Relaxed point defects in Ag3SbSe4 (I-42m)

Each is one defect in a periodic cell, named by the atoms that it adds and removes. Nearby atoms may have rearranged, and its site needn't be the most stable one. Unless it was free, the lattice is the bulk crystal's, which may come from another functional.

One Se vacancy (Ag18Sb6Se23, charge -2), relaxed in r2SCAN+rVV10:
47
Lattice="3.0199 -9.0597 -5.949 3.0199 9.0597 -5.949 9.0597 -3.0199 5.949" pbc="T T T"
Se 7.291 -1.135 -10.292
Ag 6.103 -2.636 -8.558
Se 7.535 -4.619 -7.579
Se 10.524 -1.599 -7.586
Se 4.594 4.493 -7.435
Se 4.361 -1.475 -7.044
Sb 6.058 0.228 -6.101
Sb 6.066 -5.988 -6.012
Ag 8.802 -2.9 -6.014
Sb 11.991 -0.237 -5.92
Ag 3.103 3.14 -5.666
Sb 5.771 5.909 -5.541
Se 10.273 1.403 -4.804
Se 7.595 4.089 -4.768
Se 4.733 -4.419 -4.493
Se 10.641 -4.419 -4.54
Se 13.705 -1.695 -4.529
Se 7.297 -1.401 -4.475
Se 7.668 -7.084 -4.331
Se 4.537 1.339 -4.327
Ag 6.494 -9.203 -3.55
Ag 2.711 -5.633 -3.54
Ag 3.089 -0.486 -3.152
Ag 8.803 5.757 -3.176
Ag 8.981 -0.058 -2.991
Ag 11.799 2.475 -2.997
Ag 6.249 2.788 -2.924
Ag 12.188 -3.009 -2.846
Ag 9.655 -5.976 -2.693
Ag 5.772 -2.669 -2.748
Se 7.911 -4.117 -1.832
Se 1.765 1.497 -1.617
Se 10.486 4.355 -1.632
Se 10.605 -7.975 -1.475
Se 10.677 -1.349 -1.401
Se 7.623 1.412 -1.227
Se 4.224 -1.575 -1.063
Ag 6.705 -5.5 -0.094
Sb 9.182 -2.871 -0.017
Sb 9.075 3.068 0.045
Ag 11.748 -6.23 0.161
Ag 5.837 0 0.341
Se 7.581 -1.64 1.523
Se 10.187 -4.619 1.569
Se 10.628 1.843 1.64
Ag 9.329 -0.113 2.704
Ag 9.065 -3.03 5.524

One Ag vacancy (Ag17Sb6Se24, charge -1), relaxed in r2SCAN+rVV10:
47
Lattice="3.0199 -9.0597 -5.949 3.0199 9.0597 -5.949 9.0597 -3.0199 5.949" pbc="T T T"
Ag 6.038 -3.005 -8.923
Ag 9.019 0.098 -8.785
Se 7.195 1.533 -7.622
Se 4.879 4.479 -7.634
Se 7.492 -4.599 -7.39
Se 4.516 -1.522 -7.366
Se 10.648 -1.46 -7.414
Ag 3.136 3.142 -6.159
Ag 8.902 2.926 -6.15
Sb 6.035 0.002 -5.994
Sb 6.006 -6.036 -5.889
Ag 9.045 -3 -5.935
Sb 12.083 0.017 -5.895
Ag 3.137 -3.174 -5.788
Ag 14.957 -2.835 -5.785
Se 7.511 -7.52 -4.478
Se 4.552 1.456 -4.529
Se 10.544 1.524 -4.544
Se 7.485 4.601 -4.544
Se 4.596 7.547 -4.469
Se 10.655 -4.595 -4.446
Se 7.476 -1.426 -4.444
Se 4.438 -4.905 -4.265
Se 13.642 -1.104 -4.257
Ag 5.888 -3.079 -3.146
Ag 12.284 -3 -3.14
Ag 3.005 -0.046 -3.027
Ag 6.025 3.028 -3.024
Ag 9.068 6.003 -2.995
Ag 8.992 -6.007 -2.936
Ag 9.147 -0.023 -2.925
Ag 12.086 2.864 -2.842
Se 7.526 -4.408 -1.49
Se 10.616 -1.65 -1.502
Se 4.508 -1.552 -1.47
Se 7.625 1.59 -1.499
Se 10.51 -7.577 -1.441
Se 1.582 1.514 -1.434
Se 10.588 4.513 -1.417
Sb 2.967 -2.997 -0.052
Sb 9.076 -3.033 -0.012
Ag 6.087 -0.003 -0.002
Sb 9.088 3.028 0.002
Se 10.567 1.524 1.416
Se 10.456 -4.55 1.481
Se 7.655 -1.555 1.493
Ag 9.109 0.018 3.033

One Sb vacancy (Ag18Sb5Se24, charge -5), loosely relaxed in r2SCAN+rVV10:
47
Lattice="3.0199 -9.0597 -5.949 3.0199 9.0597 -5.949 9.0597 -3.0199 5.949" pbc="T T T"
Ag 6.052 0.061 -11.73
Ag 5.943 -2.986 -8.701
Ag 8.907 0.428 -8.649
Se 4.803 4.662 -7.574
Se 7.623 -4.621 -7.338
Se 10.44 -1.476 -7.319
Se 4.591 -1.469 -7.196
Se 7.041 1.044 -7.027
Ag 8.642 2.881 -6.389
Sb 6.04 -6.045 -5.957
Sb 12.065 -0.065 -5.916
Ag 3.117 3.465 -5.912
Ag 8.686 -2.754 -5.373
Se 4.472 1.531 -4.939
Se 7.502 -7.71 -4.602
Se 7.369 4.577 -4.565
Se 4.592 -4.514 -4.496
Se 10.485 1.364 -4.534
Se 10.594 -4.389 -4.435
Se 6.925 -1.135 -4.425
Se 13.643 -1.284 -4.278
Se 4.582 7.524 -4.262
Ag 9.12 -6.196 -3.2
Ag 9.058 -0.587 -3.196
Ag 5.757 2.753 -3.151
Ag 6.727 -3.28 -3.121
Ag 3.563 0.101 -3.075
Ag 12.041 2.886 -3.056
Ag 8.874 6.021 -2.94
Ag 3.769 -6.287 -2.84
Ag 12.291 -3.028 -2.805
Se 4.784 -1.797 -1.761
Se 7.774 1.556 -1.839
Se 1.697 1.419 -1.523
Se 10.566 4.539 -1.456
Se 10.566 -7.596 -1.42
Se 7.664 -4.842 -1.343
Se 10.598 -1.478 -1.317
Ag 6.148 0.042 -0.391
Sb 3.05 -2.804 -0.05
Sb 8.907 3.126 -0.091
Ag 11.927 -5.844 0
Sb 9.007 -2.993 0.001
Se 7.474 -1.488 1.447
Se 10.389 1.708 1.45
Se 10.438 -4.268 1.672
Ag 9.114 -0.088 3.011

One Sb vacancy (Ag18Sb5Se24, charge -3), loosely relaxed in r2SCAN+rVV10:
47
Lattice="3.0199 -9.0597 -5.949 3.0199 9.0597 -5.949 9.0597 -3.0199 5.949" pbc="T T T"
Ag 6.078 0.093 -11.762
Ag 5.845 -2.964 -9.03
Ag 6.778 2.786 -8.39
Se 4.911 4.757 -7.649
Se 7.497 -4.622 -7.418
Se 10.335 -1.295 -7.354
Se 4.668 -1.606 -7.253
Se 6.935 1.024 -6.533
Ag 8.718 2.853 -6.126
Sb 6.05 -6.13 -6.009
Ag 3.255 3.53 -6.011
Sb 12.053 -0.045 -5.871
Ag 8.905 -2.843 -5.501
Se 4.699 1.496 -5.281
Se 7.487 -7.646 -4.532
Se 4.51 -4.814 -4.456
Se 10.671 -4.499 -4.461
Se 7.34 4.643 -4.497
Se 7.086 -1.409 -4.448
Se 10.528 1.367 -4.422
Se 13.566 -1.398 -4.297
Se 4.593 7.575 -4.296
Ag 5.455 2.89 -3.304
Ag 3.737 0.166 -3.238
Ag 9.113 -6.115 -3.107
Ag 6.4 -3.473 -3.104
Ag 8.969 -0.477 -3.07
Ag 8.841 6.122 -2.896
Ag 12.273 -3.125 -2.737
Ag 5.824 -8.318 -2.531
Se 7.672 1.626 -1.867
Se 4.83 -1.694 -1.75
Se 1.745 1.372 -1.618
Se 10.532 4.585 -1.493
Se 10.559 -7.638 -1.427
Se 10.584 -1.53 -1.35
Se 7.637 -4.814 -1.277
Ag 6.158 0.112 -0.313
Sb 8.943 3.08 -0.172
Ag 11.889 -5.854 -0.074
Sb 9.03 -3.006 0.01
Sb 3.128 -2.73 -0.038
Se 10.394 1.549 1.315
Se 7.491 -1.527 1.442
Se 10.57 -4.247 1.617
Ag 9.04 -6.056 2.878
Ag 9.073 -0.15 3.04

One Sb vacancy (Ag18Sb5Se24, charge -4, atomic moments summing to 0.7 μB), loosely relaxed in r2SCAN+rVV10:
47
Lattice="3.0199 -9.0597 -5.949 3.0199 9.0597 -5.949 9.0597 -3.0199 5.949" pbc="T T T"
Ag 6.023 0.02 -11.738
Ag 5.892 -2.953 -8.749
Ag 8.755 0.484 -8.639
Se 4.809 4.696 -7.627
Se 10.398 -1.409 -7.361
Se 7.576 -4.568 -7.309
Se 4.615 -1.46 -7.175
Se 6.987 1.066 -6.862
Ag 8.698 2.847 -6.324
Sb 6.062 -6.105 -5.997
Ag 3.153 3.438 -5.98
Sb 12.071 -0.064 -5.926
Ag 8.784 -2.73 -5.352
Se 4.538 1.628 -4.861
Se 7.476 -7.685 -4.557
Se 7.398 4.591 -4.578
Se 4.634 -4.657 -4.488
Se 10.641 -4.413 -4.454
Se 6.936 -1.19 -4.477
Se 10.493 1.365 -4.536
Se 13.63 -1.313 -4.285
Se 4.577 7.508 -4.279
Ag 9.136 -6.159 -3.165
Ag 9.012 -0.56 -3.216
Ag 6.7 -3.289 -3.139
Ag 3.511 0.088 -3.1
Ag 12.025 2.93 -3.094
Ag 5.806 2.87 -3.049
Ag 8.829 6.061 -2.931
Ag 12.281 -3.041 -2.768
Ag 3.664 -6.272 -2.689
Se 4.787 -1.793 -1.797
Se 7.76 1.524 -1.813
Se 1.672 1.416 -1.553
Se 10.536 4.542 -1.495
Se 10.58 -7.616 -1.433
Se 10.572 -1.483 -1.36
Se 7.682 -4.793 -1.323
Ag 6.103 0.027 -0.343
Sb 3.08 -2.798 -0.064
Sb 8.926 3.098 -0.114
Ag 12.019 -5.938 -0.007
Sb 9.047 -3.003 0
Se 7.492 -1.545 1.433
Se 10.446 1.679 1.407
Se 10.509 -4.317 1.608
Ag 9.097 -0.061 2.947

One Sb vacancy (Ag18Sb5Se24, charge -2, atomic moments summing to 0.7 μB), loosely relaxed in r2SCAN+rVV10:
47
Lattice="3.0199 -9.0597 -5.949 3.0199 9.0597 -5.949 9.0597 -3.0199 5.949" pbc="T T T"
Ag 6.048 0.049 -11.725
Ag 5.834 -2.875 -8.921
Ag 8.72 0.675 -8.534
Ag 6.624 2.663 -8.416
Se 4.818 4.628 -7.608
Se 10.46 -1.239 -7.539
Se 7.459 -4.554 -7.403
Se 4.689 -1.481 -7.173
Se 6.916 0.911 -6.591
Ag 8.721 2.747 -6.308
Sb 6.025 -6.082 -5.984
Ag 3.058 -2.977 -5.976
Ag 3.233 3.208 -5.973
Ag 9.112 -2.878 -5.887
Sb 12.093 -0.01 -5.919
Se 4.802 1.445 -4.984
Se 7.433 4.549 -4.565
Se 7.429 -7.575 -4.475
Se 10.662 -4.52 -4.497
Se 7.465 -1.529 -4.484
Se 10.556 1.482 -4.546
Se 4.44 -4.813 -4.418
Se 13.571 -1.357 -4.278
Se 4.653 7.542 -4.282
Ag 3.41 0.161 -3.188
Ag 5.652 2.975 -3.164
Ag 6.128 -3.188 -3.146
Ag 9.092 -6.076 -3.036
Ag 9.04 -0.166 -3.036
Ag 8.853 6.041 -2.947
Ag 12.287 -3.168 -2.816
Se 7.609 1.685 -1.679
Se 4.613 -1.594 -1.598
Se 1.659 1.446 -1.561
Se 10.563 4.554 -1.486
Se 10.592 -7.587 -1.442
Se 7.527 -4.635 -1.426
Se 10.556 -1.594 -1.441
Ag 6.095 0.102 -0.149
Sb 9.044 3.057 -0.082
Sb 8.997 -3.014 -0.029
Sb 3.06 -2.877 -0.016
Se 10.533 1.547 1.362
Se 10.539 -4.333 1.503
Se 7.513 -1.557 1.46
Ag 9.097 -6.066 2.888
Ag 9.079 -0.043 2.956

One interstitial Se atom (Ag18Sb6Se25, charge -2), loosely relaxed in r2SCAN+rVV10:
49
Lattice="3.0199 -9.0597 -5.949 3.0199 9.0597 -5.949 9.0597 -3.0199 5.949" pbc="T T T"
Ag 6.209 -3.209 -9.019
Ag 8.058 -0.697 -8.733
Se 4.772 4.644 -7.524
Se 9.849 -2.407 -7.425
Se 7.941 -4.274 -7.347
Se 4.853 -1.515 -7.347
Se 7.772 1.423 -7.338
Sb 6.035 -5.839 -6.154
Sb 11.921 0.026 -6.073
Sb 6.079 0.176 -5.863
Se 4.182 7.449 -4.983
Ag 8.549 -3.27 -4.855
Se 7.387 4.163 -4.819
Se 4.507 -4.421 -4.659
Se 4.452 1.593 -4.529
Se 10.753 1.732 -4.51
Se 7.008 -7.431 -4.4
Se 13.647 -1.035 -4.435
Se 10.811 -4.581 -4.278
Se 7.41 -1.054 -4.088
Ag 9.104 -6.421 -3.332
Ag 12.754 -3.087 -3.195
Ag 6.132 -3.232 -3.028
Ag 8.81 5.271 -2.969
Ag 3.213 -0.103 -2.898
Ag 9.496 0.184 -2.854
Ag 6.021 2.863 -2.853
Ag 3.449 -5.99 -2.849
Se 10.932 -1.667 -1.775
Se 8.074 -4.311 -1.69
Se 1.584 1.643 -1.683
Se 10.507 -7.461 -1.407
Se 4.712 -1.584 -1.439
Se 7.695 1.494 -1.378
Se 10.63 4.44 -1.429
Ag 11.817 -11.602 -0.229
Ag 6.481 -5.747 -0.236
Ag 12.016 0.177 -0.236
Ag 11.953 -5.727 -0.071
Sb 9.162 -2.55 -0.097
Sb 3.128 -2.951 0.009
Sb 9.124 3.029 0.078
Ag 5.945 0.374 0.25
Se 10.497 -4.173 1.416
Se 10.441 1.416 1.538
Se 7.1 -1.694 1.618
Se 4.702 -1.265 2.485
Ag 9.335 -5.904 2.938
Ag 8.693 -0.122 2.97

One interstitial Ag atom (Ag19Sb6Se24, charge +1), relaxed in r2SCAN+rVV10:
49
Lattice="3.0199 -9.0597 -5.949 3.0199 9.0597 -5.949 9.0597 -3.0199 5.949" pbc="T T T"
Ag 6.227 -2.939 -8.742
Se 7.614 -4.621 -7.381
Se 4.562 -1.495 -7.366
Se 10.522 -1.362 -7.409
Se 7.492 1.451 -7.415
Se 4.567 4.572 -7.369
Sb 6.058 -6.038 -5.966
Ag 9.063 2.97 -5.952
Ag 8.99 -2.903 -5.903
Sb 6.01 0.027 -5.94
Sb 6.024 6.065 -5.928
Se 7.524 -7.536 -4.549
Se 4.615 -4.589 -4.48
Se 10.563 -4.485 -4.455
Se 13.599 -1.336 -4.489
Se 4.451 1.405 -4.501
Se 7.523 4.594 -4.512
Se 4.528 7.538 -4.514
Se 7.451 -1.387 -4.414
Se 10.604 1.448 -4.444
Ag 12.345 -3.119 -3.153
Ag 5.906 3.057 -3.204
Ag 5.995 -9.004 -3.062
Ag 9.055 -6.089 -3.037
Ag 6.064 -3.048 -2.967
Ag 12.102 2.969 -2.965
Ag 3.057 -5.974 -2.909
Ag 3.011 -0.083 -2.889
Ag 9.083 -0.018 -2.882
Ag 8.847 5.973 -2.775
Se 10.522 -7.623 -1.519
Se 7.579 -4.575 -1.513
Se 10.578 -1.783 -1.54
Se 1.578 1.6 -1.527
Se 7.574 1.735 -1.537
Se 10.587 4.533 -1.509
Se 4.527 -1.592 -1.437
Ag 12.066 -11.968 -0.049
Sb 9.04 -9.022 -0.01
Ag 12.056 -6.126 -0.004
Sb 9.061 -3.205 0.002
Ag 6.168 -0.032 -0.017
Ag 9.083 -0.023 0.005
Ag 11.967 0.013 -0.022
Sb 9.042 3.215 -0.009
Se 10.564 -4.553 1.505
Se 7.574 -1.767 1.548
Se 10.548 1.787 1.52
Ag 9.081 0.012 2.883

One interstitial Sb atom (Ag18Sb7Se24, charge +3), loosely relaxed in r2SCAN+rVV10:
49
Lattice="3.0199 -9.0597 -5.949 3.0199 9.0597 -5.949 9.0597 -3.0199 5.949" pbc="T T T"
Ag 6.054 -3.091 -8.848
Ag 6.106 2.886 -8.815
Se 10.544 -1.444 -7.494
Se 4.469 4.395 -7.458
Se 4.533 -1.518 -7.352
Se 7.604 1.291 -7.45
Se 7.572 -4.547 -7.334
Sb 5.945 -5.894 -5.951
Sb 5.97 0.045 -5.96
Sb 12.037 -0.049 -5.962
Ag 8.915 3.025 -5.967
Ag 8.784 -2.699 -5.904
Sb 5.925 5.799 -5.934
Se 10.709 -4.233 -4.66
Se 4.387 7.358 -4.659
Se 13.673 -1.467 -4.622
Se 4.46 1.556 -4.573
Se 10.787 1.581 -4.513
Se 4.461 -4.536 -4.45
Se 7.488 4.529 -4.364
Se 7.374 -1.249 -4.275
Se 7.331 -7.186 -4.22
Ag 5.942 -9.261 -3.28
Ag 6.401 -3.39 -3.152
Ag 9.112 0.29 -3.056
Ag 9.571 -5.815 -3.026
Ag 12.327 -2.964 -2.979
Ag 5.952 2.926 -2.963
Ag 3.823 -0.105 -2.757
Ag 9.085 5.993 -2.794
Se 10.905 4.388 -1.912
Se 10.5 -1.523 -1.692
Se 1.911 1.48 -1.601
Se 10.635 -7.647 -1.381
Se 7.791 -4.713 -1.444
Se 4.659 -2.038 -1.376
Se 7.736 1.724 -1.369
Sb 9.217 -3.042 -0.16
Sb 9.272 3.489 -0.228
Ag 11.732 0.056 0
Ag 11.884 -5.828 0.26
Ag 4.749 -0.171 0.326
Se 7.513 -1.682 1.31
Sb 7.544 1.028 1.287
Se 10.248 1.726 1.432
Se 10.691 -4 1.685
Ag 9.767 -6.182 2.486
Ag 8.694 -0.726 3.51
Ag 9.07 -2.898 5.596

Se in place of one Ag atom (Ag17Sb6Se25, charge +1), relaxed in r2SCAN+rVV10:
48
Lattice="3.0199 -9.0597 -5.949 3.0199 9.0597 -5.949 9.0597 -3.0199 5.949" pbc="T T T"
Ag 5.963 -2.949 -8.852
Se 7.585 -4.545 -7.563
Se 4.487 -1.35 -7.475
Se 10.591 -1.362 -7.547
Se 7.31 1.585 -7.51
Se 4.574 4.46 -7.431
Ag 9.094 -2.962 -6.071
Sb 6.019 0.022 -5.987
Ag 9.01 2.959 -6.039
Sb 6.127 5.861 -6.014
Sb 6.134 -5.83 -5.903
Ag 3.053 -2.943 -5.942
Se 13.439 -1.453 -4.76
Se 7.546 -7.427 -4.553
Se 7.528 -1.444 -4.567
Se 10.528 -4.577 -4.491
Se 4.584 1.445 -4.458
Se 4.718 7.521 -4.477
Se 4.615 -4.457 -4.419
Se 10.465 1.507 -4.443
Se 7.611 4.544 -4.449
Ag 2.859 -6.01 -3.284
Ag 12.041 -2.924 -3.143
Ag 3.038 -0.128 -3.077
Ag 6.149 2.946 -3.016
Ag 6.056 -8.754 -2.905
Ag 9.025 -6.048 -2.917
Ag 6.121 -2.896 -2.938
Ag 9.042 -0.098 -2.917
Ag 12.03 2.923 -2.9
Ag 9.091 5.934 -2.769
Se 7.567 -4.457 -1.456
Se 10.533 -7.549 -1.431
Se 4.463 -1.567 -1.429
Se 10.543 -1.608 -1.429
Se 7.526 1.429 -1.431
Se 1.756 1.561 -1.422
Se 10.482 4.313 -1.291
Se 0.547 -0.208 -0.082
Sb 8.924 -8.93 -0.027
Sb 9.033 -3.031 0.041
Ag 6.062 -0.135 0.084
Ag 12.018 -0.009 0.064
Sb 8.919 2.899 0.096
Se 10.425 -4.55 1.513
Se 7.589 -1.642 1.602
Se 10.488 1.532 1.571
Ag 9.035 -0.064 3.093

Ag in place of one Se atom (Ag19Sb6Se23, charge +1), loosely relaxed in r2SCAN+rVV10:
48
Lattice="3.0199 -9.0597 -5.949 3.0199 9.0597 -5.949 9.0597 -3.0199 5.949" pbc="T T T"
Ag 5.934 -2.95 -8.813
Ag 7.85 1.88 -7.955
Se 7.437 -4.662 -7.468
Se 10.507 -1.491 -7.399
Se 4.542 4.502 -7.364
Se 4.586 -1.481 -7.203
Sb 6.219 0.249 -6.217
Ag 8.892 -3.058 -5.968
Sb 12.029 -0.027 -5.975
Sb 6.043 -6.098 -5.948
Ag 3.119 -3.152 -5.698
Se 7.432 -1.354 -4.629
Se 4.648 1.424 -4.574
Se 10.615 -4.506 -4.546
Se 13.407 -1.572 -4.482
Se 10.493 1.352 -4.491
Se 7.436 4.468 -4.548
Se 4.512 7.437 -4.453
Se 7.586 -7.278 -4.282
Se 4.773 -4.67 -4.223
Ag 6.35 -9.252 -3.35
Ag 2.698 -5.784 -3.321
Ag 3.027 0.014 -3.104
Ag 6.027 2.906 -2.964
Ag 12.054 2.881 -3.02
Ag 8.91 5.957 -2.963
Ag 6.05 -2.729 -2.943
Ag 8.948 -0.147 -2.926
Ag 9.382 -5.947 -2.781
Ag 12.111 -3.181 -2.828
Se 7.635 -4.373 -1.61
Se 10.493 4.403 -1.537
Se 10.645 -7.693 -1.379
Se 10.533 -1.589 -1.438
Se 4.432 -1.445 -1.397
Se 1.569 1.476 -1.449
Se 7.573 1.499 -1.428
Ag 12.007 5.975 -0.064
Sb 3.006 -3.025 -0.023
Sb 9.042 -3.001 0.026
Sb 9.03 3.007 0
Ag 6.344 -5.801 0.112
Ag 12.009 -0.04 0.109
Ag 5.98 0.083 0.172
Se 10.452 -4.523 1.479
Se 7.535 -1.628 1.526
Se 10.498 1.604 1.509
Ag 9.119 -0.091 2.916

Ag in place of one Se atom (Ag19Sb6Se23, charge -1), loosely relaxed in r2SCAN+rVV10:
48
Lattice="3.0199 -9.0597 -5.949 3.0199 9.0597 -5.949 9.0597 -3.0199 5.949" pbc="T T T"
Se 7.208 -1.041 -10.293
Ag 5.727 -2.389 -8.627
Ag 6.441 0.734 -8.573
Se 10.455 -1.474 -7.789
Se 7.395 -4.397 -7.665
Se 4.791 4.088 -7.391
Se 4.196 -1.517 -6.763
Sb 6.102 -5.901 -6.077
Ag 8.936 -2.958 -6.091
Sb 11.93 -0.212 -6.097
Sb 5.943 0.161 -5.914
Ag 3.07 3.012 -5.599
Sb 5.822 5.684 -5.591
Se 13.676 -1.662 -4.686
Se 10.383 1.248 -4.687
Se 7.651 4.082 -4.72
Se 7.768 -7.115 -4.561
Se 10.814 -4.296 -4.636
Se 7.454 -1.39 -4.498
Se 4.923 -4.43 -4.331
Se 4.577 1.377 -4.123
Ag 2.85 -5.707 -3.721
Ag 6.3 -8.938 -3.617
Ag 8.839 5.772 -3.104
Ag 9.569 -5.846 -2.985
Ag 2.945 -0.322 -2.963
Ag 12.108 2.159 -2.961
Ag 12.463 -3.085 -2.82
Ag 8.971 -0.129 -2.763
Ag 6.187 3.033 -2.778
Ag 5.96 -2.48 -2.675
Se 10.601 4.172 -1.799
Se 7.865 -4.187 -1.719
Se 1.64 1.691 -1.628
Se 10.48 -7.662 -1.379
Se 10.709 -1.503 -1.333
Se 7.577 1.472 -1.239
Se 4.153 -1.694 -1.1
Ag 6.741 -5.729 -0.071
Sb 9.143 3.065 -0.035
Sb 9.16 -2.943 0.063
Ag 5.862 -0.189 0.212
Ag 11.76 -6.367 0.559
Se 7.613 -1.641 1.586
Se 10.64 1.823 1.599
Se 10.138 -4.603 1.74
Ag 9.047 0.18 2.838
Ag 9.06 -3.119 5.34

Ag in place of one Sb atom (Ag19Sb5Se24, charge -2), relaxed in r2SCAN+rVV10:
48
Lattice="3.0199 -9.0597 -5.949 3.0199 9.0597 -5.949 9.0597 -3.0199 5.949" pbc="T T T"
Ag 5.972 -0.008 -11.764
Ag 5.92 -3.028 -8.898
Se 4.522 -1.463 -7.486
Se 10.545 -1.464 -7.453
Se 7.49 -4.523 -7.41
Se 7.519 1.425 -7.442
Se 4.627 4.534 -7.446
Sb 6.012 -6.017 -5.975
Ag 5.998 -0.012 -5.979
Ag 8.956 2.917 -5.957
Ag 8.955 -2.881 -5.872
Ag 3.166 2.956 -5.888
Sb 6.03 6.045 -5.928
Se 7.561 -7.494 -4.599
Se 10.575 -4.534 -4.554
Se 4.616 -4.491 -4.519
Se 10.601 1.421 -4.46
Se 7.448 4.522 -4.462
Se 7.421 -1.43 -4.417
Se 13.533 -1.364 -4.392
Se 4.605 1.424 -4.412
Se 4.578 7.471 -4.393
Ag 6.055 -8.937 -3.024
Ag 3.223 -6.024 -2.969
Ag 9.056 -6.005 -3.021
Ag 12.104 -3.069 -3.025
Ag 9.06 -0.163 -2.979
Ag 12.115 2.977 -2.98
Ag 8.998 6.016 -2.978
Ag 6.233 -3.075 -2.915
Ag 3.049 0.097 -2.913
Ag 5.926 2.966 -2.908
Se 4.477 -1.653 -1.557
Se 7.661 1.55 -1.577
Se 10.516 -7.53 -1.458
Se 10.64 -1.559 -1.463
Se 10.548 4.472 -1.469
Se 7.599 -4.593 -1.354
Se 1.475 1.539 -1.42
Ag 12.115 -5.951 -0.071
Ag 6.068 -0.051 -0.144
Sb 9.041 -9.062 -0.028
Sb 9.087 -3.001 -0.01
Sb 9.051 3.004 -0.014
Se 10.546 1.499 1.408
Se 10.529 -4.44 1.502
Se 7.569 -1.562 1.476
Ag 9.02 0.037 2.986

Ag in place of one Sb atom (Ag19Sb5Se24, charge -1, atomic moments summing to 0.8 μB), relaxed in r2SCAN+rVV10:
48
Lattice="3.0199 -9.0597 -5.949 3.0199 9.0597 -5.949 9.0597 -3.0199 5.949" pbc="T T T"
Ag 5.992 -0.01 -11.775
Ag 5.925 -3.016 -8.893
Se 10.57 -1.472 -7.458
Se 7.486 -4.543 -7.424
Se 4.508 -1.512 -7.425
Se 7.536 1.475 -7.384
Se 4.597 4.557 -7.426
Sb 6.024 -6.042 -5.975
Ag 3.036 -2.99 -5.975
Ag 6.016 -0.024 -6.001
Ag 9.03 2.992 -5.978
Ag 9.01 -2.941 -5.897
Sb 12.061 -0.034 -5.949
Ag 3.111 2.998 -5.874
Se 7.541 -7.505 -4.553
Se 10.601 -4.555 -4.518
Se 4.607 -4.546 -4.491
Se 7.476 -1.443 -4.48
Se 4.596 1.44 -4.485
Se 10.598 1.433 -4.48
Se 7.451 4.543 -4.487
Se 13.54 -1.397 -4.375
Se 4.579 7.489 -4.377
Ag 6.033 -8.946 -2.965
Ag 9.084 -6.037 -2.996
Ag 12.107 -3.078 -2.96
Ag 6.19 -3.026 -2.98
Ag 9.062 -0.136 -2.997
Ag 3.056 0.106 -2.958
Ag 5.929 2.974 -2.967
Ag 9.014 5.997 -2.983
Ag 3.171 -6.012 -2.907
Se 4.48 -1.617 -1.566
Se 7.635 1.553 -1.587
Se 10.606 -1.556 -1.455
Se 10.552 4.476 -1.468
Se 10.51 -7.587 -1.437
Se 7.614 -4.527 -1.431
Se 1.492 1.53 -1.443
Ag 6.059 -0.03 -0.123
Sb 3.009 -2.987 0.014
Sb 9.081 -3.002 -0.005
Sb 9.041 3.008 -0.035
Se 10.515 1.527 1.428
Se 10.53 -4.453 1.487
Se 7.572 -1.567 1.465
Ag 9.082 -6.079 2.959
Ag 9.02 0.021 2.982

Sb in place of one Se atom (Ag18Sb7Se23, charge -1), loosely relaxed in r2SCAN+rVV10:
48
Lattice="3.0199 -9.0597 -5.949 3.0199 9.0597 -5.949 9.0597 -3.0199 5.949" pbc="T T T"
Ag 6.036 -0.004 -11.725
Ag 6.065 -2.903 -8.921
Ag 5.974 3.22 -8.729
Sb 7.697 1.572 -7.631
Se 10.767 -1.67 -7.477
Se 4.358 4.779 -7.494
Se 7.465 -4.587 -7.442
Se 4.545 -1.491 -7.338
Ag 8.992 -2.965 -6.011
Sb 6.078 0.054 -5.989
Ag 3.093 3.031 -5.977
Sb 6.007 -6.03 -5.947
Sb 12.088 -0.112 -5.946
Sb 5.93 6.034 -5.921
Se 7.611 -7.422 -4.551
Se 4.53 -4.556 -4.521
Se 10.635 -4.53 -4.504
Se 7.422 -1.505 -4.464
Se 10.505 1.317 -4.523
Se 4.507 1.386 -4.454
Se 7.381 4.465 -4.488
Se 13.672 -1.351 -4.346
Se 4.7 7.628 -4.339
Ag 11.764 3.097 -3.164
Ag 9.141 -6.015 -2.96
Ag 12.203 -3.043 -3.032
Ag 2.945 -0.076 -2.958
Ag 6.373 -9.081 -2.95
Ag 5.986 -3.079 -2.95
Ag 8.976 -0.099 -2.912
Ag 5.958 2.908 -2.922
Se 10.503 -7.686 -1.5
Se 7.629 -4.476 -1.481
Se 4.437 -1.62 -1.451
Se 10.61 -1.571 -1.504
Se 1.537 1.506 -1.424
Se 7.617 1.557 -1.442
Se 10.542 4.556 -1.393
Ag 11.958 -6.066 -0.047
Sb 9.092 -2.977 -0.048
Ag 6.025 -0.079 -0.049
Sb 9.078 3.04 0.017
Ag 6.114 -5.953 0.063
Se 10.447 -4.501 1.454
Se 7.649 -1.533 1.465
Se 10.581 1.61 1.48
Ag 6.107 -3.195 2.731
Ag 9.172 0.002 2.962

Sb in place of one Ag atom (Ag17Sb7Se24, charge +2), loosely relaxed in r2SCAN+rVV10:
48
Lattice="3.0199 -9.0597 -5.949 3.0199 9.0597 -5.949 9.0597 -3.0199 5.949" pbc="T T T"
Ag 8.978 -0.228 -9.044
Ag 6.166 -3.251 -8.82
Se 4.766 4.441 -7.567
Se 4.705 -1.531 -7.498
Se 10.673 -1.49 -7.448
Se 7.701 -4.657 -7.341
Se 7.731 1.135 -7.091
Sb 6.026 -5.953 -5.983
Ag 8.993 -2.787 -5.895
Ag 14.958 -2.831 -5.825
Sb 5.981 -0.128 -5.785
Se 4.396 -4.23 -4.776
Se 10.704 -4.499 -4.616
Se 4.429 7.392 -4.589
Se 4.567 1.5 -4.465
Se 10.519 1.53 -4.478
Se 13.342 -1.356 -4.368
Se 7.293 -7.31 -4.254
Se 7.288 -1.662 -4.265
Se 7.501 4.69 -4.337
Sb 3.373 -6.155 -3.145
Ag 9.352 -6.019 -3.052
Ag 9.005 -0.113 -3.135
Ag 6.187 2.887 -2.973
Ag 3.043 0.074 -2.914
Ag 12.016 -3.149 -2.809
Ag 5.815 -3.4 -2.741
Se 10.622 -7.703 -1.552
Se 7.693 -4.631 -1.489
Se 10.453 -1.561 -1.486
Se 10.743 4.41 -1.455
Se 4.55 -1.486 -1.426
Se 7.695 1.473 -1.442
Se 1.53 1.575 -1.416
Ag 11.657 -5.611 -0.356
Sb 8.937 -8.894 -0.083
Ag 12.091 -0.029 -0.13
Ag 5.911 -5.858 0.015
Sb 3.11 -2.958 0.014
Sb 8.923 -2.942 -0.014
Sb 9.152 3.016 -0.035
Ag 5.841 0.338 0.1
Se 7.428 -1.474 1.395
Se 10.629 1.535 1.432
Se 10.432 -4.306 1.51
Ag 9.166 -0.137 2.768
Ag 9.186 -6.173 2.885
Ag 6.256 -3.105 3.083
